Relaxed structures from a DFT study of the intrinsic stacking fault on (111) in a random zinc-blende GaAs0.25P0.75 alloy

They can include metastable forms and reference structures, such as a clean host or a free molecule. Learned potentials proposed many of the starting structures, and made any amorphous part.

The alloy (18 As, 72 Ga and 54 P atoms), relaxed in r2SCAN:
144
Lattice="11.6765 -6.7415 0 0 13.4829 0 0 -2.2472 19.1005" pbc="T T T"
Ga 9.792 1.155 0.337
Ga 7.783 4.488 0.314
Ga 0.004 11.258 0.321
Ga 9.728 -5.615 0.393
Ga 3.85 -2.274 0.448
Ga 7.845 -2.274 0.447
Ga 1.879 1.158 0.41
Ga 5.841 1.178 0.448
Ga 0.001 4.499 0.402
Ga 3.868 4.48 0.394
Ga 5.838 7.801 0.4
Ga 1.954 7.856 0.403
As 7.749 4.502 2.744
P 9.732 -5.578 2.765
P 3.91 -2.251 2.806
P 7.791 -2.26 2.806
P 1.941 1.143 2.78
P 5.814 1.119 2.809
As 9.736 1.095 2.769
P 0.009 4.482 2.776
P 3.856 4.486 2.764
P 1.975 7.848 2.776
P 5.827 7.885 2.766
As 0.033 11.258 2.751
Ga 5.758 5.658 3.518
Ga 9.724 5.676 3.532
Ga 7.775 -4.498 3.569
Ga 9.745 -1.196 3.599
Ga 2.012 -1.082 3.584
Ga 5.849 -1.131 3.576
Ga 7.744 2.221 3.604
Ga 0.007 2.254 3.57
Ga 3.876 2.254 3.573
Ga 1.935 5.611 3.575
Ga 0.054 8.963 3.563
Ga 3.894 8.991 3.578
P 7.781 -4.459 5.943
P 1.986 -1.107 5.948
P 3.874 2.228 5.945
P 0.013 2.271 5.936
As 5.8 5.629 5.941
P 9.732 -1.156 5.965
P 5.841 -1.129 5.953
P 7.767 2.206 5.96
P 1.935 5.602 5.957
As 9.74 5.631 5.954
As 0.017 8.968 5.989
P 3.898 8.997 5.951
Ga 5.832 -3.367 6.743
Ga 9.739 -3.387 6.747
Ga 0.069 0.044 6.706
Ga 3.908 -0.001 6.746
Ga 7.79 -0.031 6.734
Ga 5.824 3.318 6.705
Ga 1.955 3.369 6.748
Ga 7.773 6.812 6.731
Ga 11.67 -0.076 6.783
Ga 9.674 3.336 6.779
Ga 3.822 6.775 6.776
Ga 2.002 10.151 6.764
P 5.82 -3.358 9.119
P 9.742 -3.353 9.117
As 0.032 0.019 9.134
P 3.897 -0.018 9.12
P 7.801 -0.023 9.099
P 9.732 3.332 9.14
P 1.938 3.379 9.125
As 5.83 3.358 9.132
P 3.854 6.766 9.141
P 1.97 10.107 9.125
P 11.67 -0.018 9.151
As 7.774 6.768 9.157
Ga 7.787 -2.257 9.865
Ga 3.886 -2.244 9.94
Ga 5.849 1.045 9.884
Ga 9.721 1.098 9.931
Ga 0.001 4.486 9.938
Ga 3.837 4.53 9.93
Ga 1.924 7.875 9.918
Ga 0.009 11.182 9.883
Ga 9.744 -5.548 9.975
Ga 2.018 1.157 9.963
Ga 7.834 4.469 9.972
Ga 5.774 7.904 9.951
P 9.742 -5.603 12.346
P 3.875 -2.26 12.327
As 7.799 -2.264 12.315
P 1.956 1.146 12.344
As 5.83 1.119 12.321
P 9.736 1.125 12.318
P 0.024 4.482 12.321
P 3.868 4.512 12.304
P 7.788 4.513 12.342
As 11.672 4.49 12.329
P 1.943 7.863 12.295
P 5.824 7.86 12.325
Ga 5.793 -3.395 13.126
Ga 0.008 0.053 13.139
Ga 1.963 3.381 13.143
Ga 5.82 3.436 13.079
Ga 0.008 6.737 13.068
Ga 3.874 6.74 13.065
Ga 7.794 6.76 13.12
Ga 1.974 10.071 13.144
Ga 9.793 -3.391 13.155
Ga 3.845 -0.032 13.157
Ga 7.828 0.019 13.161
Ga 9.684 3.348 13.16
P 5.838 -3.36 15.492
P 9.746 -3.385 15.529
P 0.001 0.013 15.522
P 3.867 -0.022 15.528
P 7.781 -0.004 15.529
As 11.669 0 15.517
P 1.938 3.339 15.529
As 5.84 3.362 15.528
P 9.727 3.386 15.535
As 3.897 6.744 15.51
P 7.822 6.763 15.505
P 1.943 10.126 15.523
Ga 7.791 -2.254 16.249
Ga 9.745 -5.612 16.325
Ga 3.891 -2.259 16.281
Ga 1.939 1.106 16.329
Ga 5.819 1.051 16.323
Ga 9.68 1.153 16.325
Ga 0.009 4.441 16.34
Ga 7.822 4.543 16.334
Ga 5.9 7.895 16.277
Ga 0.001 11.255 16.297
Ga 3.842 4.462 16.368
Ga 1.953 7.922 16.358
P 9.755 -5.626 18.703
As 3.87 -2.236 18.717
As 7.796 -2.243 18.685
P 1.927 1.132 18.701
P 5.819 1.132 18.691
P 9.74 1.142 18.674
P 0.031 4.483 18.703
P 3.879 4.47 18.728
P 7.797 4.496 18.698
P 11.658 4.513 18.673
As 5.85 7.849 18.709
P 1.938 7.853 18.715

The alloy (18 As, 72 Ga and 54 P atoms), relaxed in r2SCAN:
144
Lattice="11.6765 -6.7415 0 0 13.4829 0 1.9461 1.1236 19.1002" pbc="T T T"
Ga 9.795 1.161 0.336
Ga 7.785 4.487 0.314
Ga 11.674 4.514 0.32
Ga 7.846 -2.275 0.45
Ga 11.68 -2.242 0.406
Ga 1.883 1.159 0.41
Ga 5.837 1.177 0.447
Ga 3.867 4.479 0.395
Ga 5.837 7.8 0.398
Ga 1.953 7.853 0.4
Ga 9.726 7.871 0.398
Ga 3.852 11.215 0.443
As 7.749 4.498 2.744
P 7.79 -2.263 2.809
P 11.685 -2.261 2.778
P 1.942 1.14 2.78
P 5.811 1.115 2.809
As 9.735 1.095 2.769
P 3.854 4.483 2.765
As 11.705 4.512 2.75
P 1.973 7.844 2.773
P 5.826 7.883 2.764
P 9.731 7.904 2.77
P 3.909 11.232 2.803
Ga 5.758 5.656 3.517
Ga 9.722 5.674 3.535
Ga 11.685 -4.488 3.571
Ga 9.744 -1.196 3.599
Ga 5.848 -1.132 3.577
Ga 7.742 2.219 3.603
Ga 11.73 2.22 3.564
Ga 3.874 2.253 3.573
Ga 1.934 5.61 3.576
Ga 3.892 8.99 3.573
Ga 7.774 8.983 3.571
Ga 2.01 12.397 3.583
P 11.696 -4.466 5.937
P 3.874 2.232 5.944
As 5.802 5.632 5.94
P 3.898 8.998 5.948
P 7.784 9.025 5.944
P 1.989 12.375 5.948
P 9.733 -1.151 5.966
P 5.843 -1.127 5.954
P 7.765 2.209 5.959
As 11.694 2.229 5.989
P 1.935 5.603 5.957
As 9.741 5.633 5.957
Ga 9.743 -3.384 6.744
Ga 3.909 0.003 6.743
Ga 7.791 -0.027 6.738
Ga 5.822 3.321 6.705
Ga 7.774 6.813 6.735
Ga 11.749 6.787 6.704
Ga 5.834 10.115 6.739
Ga 11.672 -0.074 6.783
Ga 9.672 3.336 6.778
Ga 1.959 3.373 6.756
Ga 3.822 6.775 6.772
Ga 2.002 10.149 6.768
P 9.747 -3.352 9.113
P 3.898 -0.013 9.115
P 7.801 -0.02 9.104
P 9.729 3.328 9.139
P 1.942 3.382 9.137
As 5.823 3.357 9.131
P 3.85 6.759 9.136
As 11.71 6.762 9.13
P 1.967 10.099 9.13
P 5.82 10.121 9.112
P 11.672 -0.019 9.151
As 7.772 6.765 9.161
Ga 7.789 -2.259 9.854
Ga 11.679 -2.25 9.945
Ga 5.847 1.05 9.892
Ga 9.729 1.094 9.937
Ga 11.681 4.442 9.875
Ga 1.926 7.862 9.931
Ga 5.762 7.898 9.944
Ga 3.887 11.244 9.92
Ga 2.018 1.158 9.966
Ga 3.841 4.534 9.95
Ga 7.827 4.46 9.969
Ga 9.746 7.937 9.97
As 7.802 -2.269 12.3
P 11.702 -2.251 12.329
P 1.957 1.148 12.347
As 5.827 1.125 12.333
P 9.75 1.119 12.325
P 3.875 4.519 12.332
P 7.779 4.503 12.337
As 11.666 4.494 12.318
P 1.948 7.842 12.314
P 5.806 7.852 12.316
P 9.743 7.883 12.339
P 3.88 11.231 12.298
Ga 7.832 0.013 13.142
Ga 11.69 -0.007 13.126
Ga 9.681 3.347 13.148
Ga 1.962 3.384 13.144
Ga 5.82 3.437 13.129
Ga 3.879 6.74 13.138
Ga 7.783 6.76 13.072
Ga 11.683 6.797 13.138
Ga 1.983 10.071 13.084
Ga 5.789 10.084 13.083
Ga 9.795 -3.388 13.151
Ga 3.842 -0.039 13.16
P 9.779 -3.353 15.524
P 3.874 0.014 15.534
P 7.8 0.015 15.502
P 11.683 -0.014 15.511
P 1.947 3.379 15.526
P 5.817 3.369 15.509
P 9.708 3.358 15.521
P 3.878 6.71 15.525
As 7.792 6.73 15.525
P 11.684 6.772 15.522
As 1.945 10.106 15.526
As 5.841 10.115 15.522
Ga 7.851 -2.217 16.275
Ga 11.696 -2.236 16.329
Ga 1.944 1.147 16.319
Ga 5.837 1.123 16.252
Ga 9.742 1.118 16.266
Ga 7.762 4.424 16.333
Ga 3.885 4.479 16.326
Ga 11.621 4.527 16.294
Ga 1.948 7.805 16.337
Ga 9.774 7.909 16.338
Ga 5.787 7.829 16.364
Ga 3.897 11.292 16.371
As 7.798 -2.262 18.707
P 11.705 -2.252 18.706
P 1.926 1.145 18.687
As 5.816 1.139 18.697
As 9.747 1.13 18.697
P 3.874 4.504 18.699
P 7.765 4.503 18.697
P 11.682 4.515 18.652
P 5.825 7.839 18.724
P 1.974 7.851 18.701
P 9.745 7.865 18.7
P 3.884 11.225 18.723

The alloy (18 As, 72 Ga and 54 P atoms), relaxed in r2SCAN:
144
Lattice="11.6765 -6.7415 0 0 13.4829 0 -1.9461 1.1236 19.1005" pbc="T T T"
Ga 9.791 1.158 0.331
Ga 7.783 4.488 0.319
Ga 0.002 11.254 0.317
Ga 9.726 -5.615 0.396
Ga 7.847 -2.27 0.445
Ga 1.88 1.159 0.411
Ga 5.839 1.177 0.45
Ga 0.003 4.497 0.403
Ga 3.869 4.479 0.399
Ga 5.838 7.798 0.4
Ga 1.956 7.859 0.399
Ga 3.846 11.213 0.445
As 7.751 4.498 2.748
As 0.034 11.253 2.748
P 9.734 -5.58 2.767
P 3.909 -2.252 2.804
P 7.794 -2.262 2.805
P 1.943 1.141 2.781
P 5.814 1.115 2.811
As 9.738 1.093 2.766
P 0.011 4.48 2.776
P 3.858 4.483 2.768
P 1.977 7.848 2.773
P 5.829 7.881 2.766
Ga 5.76 5.656 3.521
Ga 9.726 5.673 3.533
Ga 9.746 -1.197 3.598
Ga 2.012 -1.085 3.586
Ga 5.849 -1.133 3.575
Ga 7.745 2.217 3.603
Ga 0.009 2.254 3.57
Ga 3.876 2.252 3.575
Ga 1.937 5.611 3.574
Ga 0.054 8.961 3.563
Ga 3.895 8.989 3.575
Ga 7.777 8.984 3.568
P 7.782 -4.457 5.942
P 3.871 2.231 5.946
P 0.013 2.277 5.936
As 5.8 5.632 5.944
P 3.898 8.998 5.949
P 9.73 -1.153 5.964
P 1.985 -1.106 5.951
P 5.839 -1.128 5.952
P 7.764 2.207 5.959
P 1.935 5.605 5.956
As 9.738 5.632 5.955
As 0.014 8.971 5.989
Ga 5.833 -3.367 6.739
Ga 9.739 -3.384 6.748
Ga 0.067 0.049 6.702
Ga 3.908 0.001 6.748
Ga 7.788 -0.03 6.735
Ga 5.822 3.319 6.704
Ga 7.773 6.815 6.733
Ga 9.669 3.336 6.781
Ga 1.954 3.374 6.752
Ga -0.007 6.666 6.778
Ga 3.822 6.777 6.778
Ga 2.002 10.15 6.765
P 5.824 -3.361 9.112
P 9.744 -3.353 9.12
As 0.03 0.024 9.127
P 3.901 -0.016 9.123
P 7.801 -0.024 9.1
P 9.726 3.328 9.142
P 1.938 3.382 9.132
As 5.828 3.356 9.129
P -0.005 6.719 9.144
P 3.855 6.764 9.144
P 1.973 10.1 9.126
As 7.773 6.769 9.16
Ga 7.786 -2.258 9.863
Ga 3.895 -2.245 9.93
Ga 5.854 1.05 9.894
Ga 9.728 1.087 9.929
Ga -0.001 4.491 9.947
Ga 3.841 4.529 9.938
Ga 1.92 7.863 9.921
Ga 0.009 11.185 9.86
Ga 9.741 -5.548 9.981
Ga 2.016 1.157 9.96
Ga 7.824 4.47 9.973
Ga 5.772 7.906 9.956
As 7.797 -2.266 12.312
P 1.953 1.146 12.339
As 5.841 1.125 12.335
P 9.747 1.107 12.315
P 0.018 4.49 12.334
P 3.873 4.513 12.314
P 7.775 4.516 12.344
P 1.936 7.843 12.299
P 5.82 7.865 12.332
As -0.004 11.237 12.296
P 3.892 11.22 12.312
P 9.736 -5.6 12.354
Ga 0.002 0.048 13.133
Ga 3.847 -0.036 13.135
Ga 9.687 3.341 13.097
Ga 1.959 3.385 13.133
Ga 5.817 3.439 13.126
Ga 0.008 6.735 13.132
Ga 3.877 6.742 13.08
Ga 7.784 6.764 13.129
Ga 1.977 10.068 13.077
Ga 5.803 10.089 13.146
Ga 9.785 -3.386 13.162
Ga 7.841 0.009 13.168
P 5.869 -3.355 15.522
P 9.739 -3.363 15.536
P -0.009 0.031 15.516
P 3.89 0.004 15.499
P 7.799 -0.011 15.537
P 1.932 3.361 15.513
P 5.818 3.376 15.506
As 9.713 3.364 15.535
P -0.01 6.708 15.522
As 3.896 6.725 15.53
P 7.788 6.77 15.517
As 1.961 10.108 15.517
Ga 5.84 1.125 16.239
Ga 9.731 -5.597 16.314
Ga 3.953 -2.219 16.295
Ga 7.799 -2.243 16.322
Ga 1.944 1.122 16.27
Ga 9.74 1.065 16.35
Ga 3.872 4.423 16.337
Ga 0.001 4.478 16.327
Ga 7.722 4.532 16.309
Ga 5.878 7.908 16.335
Ga 0.008 11.298 16.338
Ga 1.896 7.826 16.368
P 9.71 -5.6 18.684
P 7.81 -2.256 18.701
As 1.923 1.139 18.709
As 5.848 1.133 18.679
P 9.762 1.111 18.709
P -0.016 4.504 18.7
P 3.873 4.502 18.7
P 7.788 4.517 18.663
P 1.933 7.838 18.728
P 5.852 7.864 18.699
P -0.008 11.227 18.702
As 3.903 11.222 18.721

The alloy (18 As, 72 Ga and 54 P atoms), relaxed in r2SCAN:
144
Lattice="11.6765 -6.7415 0 0 13.4829 0 1.9461 1.1236 19.1006" pbc="T T T"
Ga 9.795 1.16 0.337
Ga 7.797 4.487 0.32
Ga 11.684 4.516 0.33
Ga 7.834 -2.281 0.449
Ga 11.672 -2.244 0.416
Ga 1.879 1.16 0.421
Ga 3.874 4.484 0.385
Ga 5.845 7.802 0.417
Ga 1.964 7.857 0.398
Ga 9.722 7.867 0.393
Ga 3.85 11.215 0.44
Ga 5.835 1.18 0.455
As 7.756 4.499 2.749
P 7.787 -2.266 2.809
P 11.683 -2.261 2.785
P 1.942 1.141 2.789
P 5.811 1.12 2.815
As 9.735 1.096 2.771
P 3.859 4.486 2.758
As 11.712 4.514 2.757
P 1.98 7.847 2.772
P 5.832 7.885 2.777
P 9.73 7.903 2.767
P 3.909 11.233 2.801
Ga 5.761 5.655 3.518
Ga 9.727 5.675 3.538
Ga 11.682 -4.489 3.574
Ga 9.74 -1.197 3.601
Ga 5.846 -1.131 3.576
Ga 7.743 2.22 3.609
Ga 11.734 2.218 3.563
Ga 3.875 2.258 3.578
Ga 1.938 5.61 3.573
Ga 3.895 8.992 3.577
Ga 7.779 8.984 3.58
Ga 2.014 12.398 3.591
P 11.688 -4.468 5.941
P 3.872 2.233 5.949
As 5.801 5.628 5.942
P 9.727 -1.156 5.968
P 5.838 -1.128 5.952
P 7.763 2.207 5.965
As 11.694 2.226 5.989
P 1.935 5.602 5.955
As 9.74 5.632 5.959
P 3.896 8.997 5.951
P 7.782 9.024 5.951
P 1.986 12.374 5.956
Ga 3.907 0.003 6.747
Ga 7.786 -0.03 6.739
Ga 5.822 3.32 6.714
Ga 7.773 6.811 6.736
Ga 11.745 6.788 6.711
Ga 5.83 10.117 6.74
Ga 9.739 -3.386 6.756
Ga 11.67 -0.078 6.778
Ga 9.674 3.335 6.78
Ga 1.954 3.372 6.752
Ga 3.823 6.774 6.773
Ga 2.002 10.148 6.773
P 9.742 -3.353 9.129
P 3.899 -0.01 9.121
P 7.797 -0.023 9.105
P 11.674 -0.022 9.146
P 9.738 3.328 9.141
P 1.938 3.384 9.131
As 5.83 3.362 9.142
P 3.858 6.761 9.139
As 11.709 6.766 9.137
P 1.973 10.1 9.136
P 5.817 10.125 9.112
As 7.777 6.764 9.162
Ga 7.778 -2.259 9.861
Ga 11.677 -2.249 9.942
Ga 5.848 1.053 9.892
Ga 9.727 1.089 9.922
Ga 11.691 4.447 9.874
Ga 3.836 4.532 9.937
Ga 1.928 7.859 9.918
Ga 5.775 7.904 9.938
Ga 3.889 11.248 9.927
Ga 2.017 1.163 9.96
Ga 7.841 4.464 9.969
Ga 9.74 7.931 9.98
As 7.786 -2.266 12.3
P 11.695 -2.253 12.315
As 5.83 1.128 12.322
P 9.742 1.11 12.293
P 1.947 1.151 12.329
P 3.865 4.514 12.303
P 7.79 4.503 12.326
As 11.681 4.499 12.306
P 1.952 7.841 12.285
P 5.819 7.861 12.298
P 9.736 7.875 12.342
P 3.882 11.23 12.299
Ga 5.819 5.613 13.046
Ga 11.673 -4.486 13.131
Ga 5.792 -1.159 13.146
Ga 9.778 -1.114 13.112
Ga 11.694 2.191 13.063
Ga 3.844 2.301 13.129
Ga 7.838 2.269 13.119
Ga 1.944 5.621 13.118
Ga 9.695 5.647 13.137
Ga 7.773 8.927 13.125
Ga 3.878 8.983 13.06
Ga 1.994 12.398 13.126
P 11.673 -4.485 15.513
P 5.832 -1.117 15.51
P 9.732 -1.145 15.486
P 7.784 2.239 15.489
As 11.672 2.232 15.5
P 3.872 2.255 15.504
P 1.926 5.589 15.508
As 5.841 5.601 15.5
P 9.733 5.637 15.518
As 3.9 9.001 15.507
P 7.802 8.984 15.502
P 1.965 12.404 15.51
Ga 7.783 -2.251 16.243
Ga 5.829 1.137 16.245
Ga 11.662 -2.25 16.317
Ga 9.673 1.077 16.272
Ga 1.939 1.152 16.307
Ga 3.842 4.467 16.335
Ga 7.833 4.454 16.324
Ga 11.696 4.552 16.284
Ga 9.736 7.879 16.311
Ga 3.893 11.296 16.338
Ga 1.956 7.799 16.35
Ga 5.896 7.886 16.35
As 7.787 -2.27 18.695
P 11.695 -2.254 18.706
P 1.926 1.145 18.688
As 5.812 1.144 18.702
As 9.736 1.126 18.708
P 3.866 4.505 18.713
P 7.78 4.506 18.699
P 11.699 4.517 18.656
P 1.98 7.85 18.718
P 5.846 7.849 18.723
P 9.739 7.861 18.693
P 3.884 11.225 18.709

The alloy (18 As, 72 Ga and 54 P atoms), relaxed in r2SCAN:
144
Lattice="11.6765 -6.7415 0 0 13.4829 0 -1.9461 1.1236 19.1002" pbc="T T T"
Ga 7.794 4.479 0.311
Ga 0.015 11.252 0.323
Ga 9.728 -5.614 0.401
Ga 7.839 -2.268 0.441
Ga 1.88 1.163 0.42
Ga 5.836 1.181 0.448
Ga 9.792 1.154 0.356
Ga -0.004 4.498 0.405
Ga 3.866 4.477 0.409
Ga 5.839 7.798 0.411
Ga 1.958 7.856 0.386
Ga 3.842 11.217 0.452
As 7.754 4.494 2.742
P 9.733 -5.579 2.772
P 7.789 -2.262 2.803
P 3.904 -2.249 2.809
P 1.942 1.143 2.789
P 5.812 1.119 2.81
As 9.734 1.092 2.784
P 0.007 4.481 2.778
P 3.855 4.484 2.774
P 1.977 7.847 2.764
P 5.828 7.884 2.774
As 0.038 11.254 2.752
Ga 5.763 5.654 3.519
Ga 9.727 5.672 3.532
Ga 9.742 -1.201 3.603
Ga 2.011 -1.082 3.596
Ga 5.847 -1.131 3.574
Ga 7.741 2.219 3.612
Ga 0.007 2.255 3.576
Ga 3.876 2.254 3.582
Ga 1.934 5.613 3.574
Ga 0.058 8.96 3.564
Ga 3.892 8.99 3.576
Ga 7.777 8.985 3.573
P 7.785 -4.46 5.946
P 0.014 2.274 5.941
As 5.805 5.627 5.943
P 9.731 -1.158 5.97
P 1.988 -1.107 5.959
P 5.841 -1.128 5.951
P 3.875 2.233 5.953
P 7.765 2.207 5.967
P 1.936 5.604 5.955
As 9.744 5.629 5.954
As 0.022 8.968 5.99
P 3.898 8.996 5.95
Ga 5.833 -3.367 6.738
Ga 0.068 0.047 6.711
Ga 3.91 0.003 6.75
Ga 7.788 -0.031 6.738
Ga 5.825 3.32 6.717
Ga 7.777 6.81 6.733
Ga 9.74 -3.387 6.756
Ga 9.675 3.333 6.779
Ga 1.954 3.374 6.753
Ga -0.006 6.664 6.779
Ga 3.825 6.774 6.773
Ga 2.005 10.149 6.773
P 5.817 -3.358 9.111
P 9.739 -3.355 9.128
As 0.026 0.024 9.137
P 3.898 -0.009 9.123
P 7.796 -0.023 9.104
P 9.734 3.326 9.14
P 1.932 3.387 9.132
As 5.827 3.363 9.145
P -0.007 6.721 9.145
P 3.855 6.764 9.139
P 1.972 10.101 9.136
As 7.774 6.761 9.16
Ga 7.779 -2.259 9.86
Ga 3.891 -2.235 9.928
Ga 5.849 1.053 9.894
Ga 9.726 1.088 9.924
Ga -0.006 4.495 9.945
Ga 3.833 4.534 9.935
Ga 1.923 7.86 9.918
Ga 5.775 7.904 9.939
Ga 0.011 11.185 9.869
Ga 9.734 -5.553 9.982
Ga 2.014 1.164 9.956
Ga 7.841 4.462 9.974
P 9.731 -5.606 12.343
As 7.792 -2.265 12.299
As 5.838 1.128 12.323
P 9.744 1.107 12.297
P 1.946 1.153 12.321
P 0.012 4.494 12.32
P 3.865 4.518 12.3
P 7.794 4.501 12.332
P 1.948 7.84 12.284
P 5.823 7.863 12.299
As 0.002 11.234 12.298
P 3.887 11.229 12.298
Ga 5.821 5.615 13.045
Ga 5.801 -1.161 13.146
Ga 1.989 -1.089 13.105
Ga 9.772 -1.11 13.134
Ga -0.007 2.259 13.122
Ga 3.848 2.301 13.115
Ga 7.848 2.266 13.131
Ga 1.943 5.621 13.119
Ga 9.702 5.649 13.137
Ga 0.015 8.931 13.071
Ga 7.773 8.936 13.134
Ga 3.876 8.978 13.054
P 7.803 -4.484 15.515
P 1.952 -1.084 15.482
P 5.844 -1.12 15.509
P 9.723 -1.138 15.516
P 7.8 2.231 15.503
P -0.008 2.259 15.5
P 3.876 2.254 15.486
P 1.921 5.59 15.51
As 5.842 5.604 15.499
P 9.749 5.642 15.518
As -0.007 8.975 15.514
As 3.892 8.997 15.498
Ga 5.827 1.136 16.232
Ga 9.736 -5.598 16.309
Ga 3.883 -2.179 16.283
Ga 7.781 -2.247 16.309
Ga 1.938 1.144 16.256
Ga 9.69 1.079 16.336
Ga -0.019 4.487 16.316
Ga 3.837 4.461 16.324
Ga 7.847 4.46 16.302
Ga 5.893 7.896 16.343
Ga 0.027 11.29 16.306
Ga 1.951 7.797 16.359
P 9.714 -5.598 18.689
P 7.804 -2.255 18.7
As 1.919 1.143 18.708
As 5.849 1.138 18.682
P 9.752 1.112 18.708
P -0.021 4.505 18.702
P 3.869 4.51 18.699
P 7.812 4.502 18.668
P 1.945 7.831 18.729
P 5.854 7.861 18.712
P 0.001 11.224 18.687
As 3.89 11.222 18.721

The alloy (18 As, 72 Ga and 54 P atoms), relaxed in r2SCAN:
144
Lattice="11.6765 -6.7415 0 0 13.4829 0 0 -2.2472 19.1002" pbc="T T T"
Ga 7.787 4.479 0.326
Ga 0.006 11.249 0.31
Ga 9.727 -5.615 0.397
Ga 3.848 -2.275 0.444
Ga 9.793 1.149 0.353
Ga 1.876 1.17 0.429
Ga 5.84 1.187 0.443
Ga -0.001 4.507 0.4
Ga 3.869 4.486 0.393
Ga 1.955 7.845 0.413
Ga 5.84 7.792 0.402
Ga 7.843 -2.271 0.452
As 0.036 11.253 2.744
P 9.731 -5.579 2.769
P 3.907 -2.252 2.804
P 7.79 -2.262 2.81
P 1.94 1.146 2.794
P 5.815 1.122 2.807
As 9.736 1.089 2.782
P 0.008 4.484 2.775
P 3.857 4.486 2.764
As 7.752 4.495 2.753
P 1.977 7.84 2.781
P 5.829 7.879 2.768
Ga 5.76 5.654 3.522
Ga 9.729 5.673 3.532
Ga 7.775 -4.5 3.573
Ga 9.743 -1.2 3.607
Ga 2.011 -1.084 3.588
Ga 5.847 -1.129 3.573
Ga 7.744 2.217 3.612
Ga 0.004 2.258 3.574
Ga 3.878 2.257 3.577
Ga 1.935 5.607 3.58
Ga 0.057 8.962 3.564
Ga 3.895 8.989 3.577
P 7.782 -4.458 5.947
P 3.875 2.237 5.948
P 0.011 2.278 5.94
As 5.802 5.631 5.945
P 9.729 -1.155 5.973
P 1.987 -1.105 5.953
P 5.839 -1.124 5.95
P 7.765 2.209 5.967
P 1.934 5.604 5.96
As 9.744 5.633 5.954
As 0.02 8.971 5.99
P 3.898 8.998 5.951
Ga 5.832 -3.364 6.738
Ga 0.07 0.049 6.707
Ga 3.909 0.006 6.746
Ga 7.787 -0.028 6.741
Ga 5.824 3.322 6.715
Ga 7.777 6.811 6.734
Ga 9.738 -3.385 6.758
Ga 11.669 -0.075 6.782
Ga 9.675 3.336 6.779
Ga 1.954 3.373 6.754
Ga 3.823 6.775 6.777
Ga 2.004 10.151 6.771
P 5.817 -3.36 9.111
P 9.74 -3.357 9.13
As 0.033 0.022 9.134
P 3.899 -0.009 9.12
P 7.796 -0.024 9.107
P 11.669 -0.024 9.149
P 9.738 3.325 9.14
P 1.934 3.382 9.131
As 5.829 3.361 9.142
P 3.855 6.758 9.142
P 1.973 10.099 9.134
As 7.777 6.758 9.161
Ga 7.778 -2.26 9.862
Ga 11.674 -2.251 9.945
Ga 3.89 -2.234 9.925
Ga 5.848 1.054 9.894
Ga 9.725 1.089 9.928
Ga 3.834 4.527 9.938
Ga 1.923 7.858 9.916
Ga 5.775 7.902 9.936
Ga 0.013 11.185 9.87
Ga 9.741 -5.556 9.976
Ga 2.017 1.163 9.96
Ga 7.843 4.458 9.972
P 9.74 -5.608 12.336
As 7.789 -2.26 12.299
P 3.882 -2.247 12.295
As 5.833 1.134 12.325
P 9.741 1.113 12.302
P 1.949 1.155 12.328
P 0.018 4.489 12.32
P 3.865 4.509 12.303
P 7.794 4.497 12.329
P 1.946 7.842 12.282
P 5.821 7.861 12.294
As 0.002 11.239 12.301
Ga 5.822 5.608 13.036
Ga 3.873 8.984 13.042
Ga 7.78 -4.552 13.113
Ga 11.674 -4.487 13.132
Ga 5.793 -1.151 13.144
Ga 1.986 -1.082 13.117
Ga 9.779 -1.109 13.122
Ga 3.847 2.297 13.141
Ga 7.839 2.266 13.143
Ga 1.948 5.621 13.116
Ga 9.696 5.649 13.136
Ga 0.015 8.936 13.073
P 7.815 -4.495 15.486
P 11.674 -4.491 15.516
P 1.949 -1.074 15.497
P 5.832 -1.108 15.507
P 9.734 -1.14 15.497
P 3.874 2.248 15.521
P 7.784 2.235 15.521
As 11.673 2.241 15.515
P 1.933 5.588 15.505
As 5.845 5.593 15.486
P 9.736 5.643 15.518
As 3.89 9.004 15.483
Ga 7.776 -2.253 16.235
Ga 9.736 -5.605 16.319
Ga 11.671 -2.255 16.307
Ga 3.879 -2.18 16.289
Ga 1.936 1.142 16.317
Ga 5.824 1.131 16.295
Ga 9.686 1.08 16.312
Ga 3.849 4.465 16.335
Ga 7.842 4.466 16.327
Ga 1.959 7.796 16.348
Ga 5.896 7.891 16.284
Ga 0.014 11.305 16.306
P 9.753 -5.623 18.706
As 3.861 -2.224 18.73
As 7.796 -2.24 18.684
P 1.925 1.139 18.702
P 5.82 1.145 18.682
P 9.739 1.127 18.674
P 0.028 4.49 18.69
P 3.882 4.472 18.714
P 7.802 4.481 18.702
P 11.662 4.519 18.687
P 1.943 7.831 18.716
As 5.851 7.845 18.72
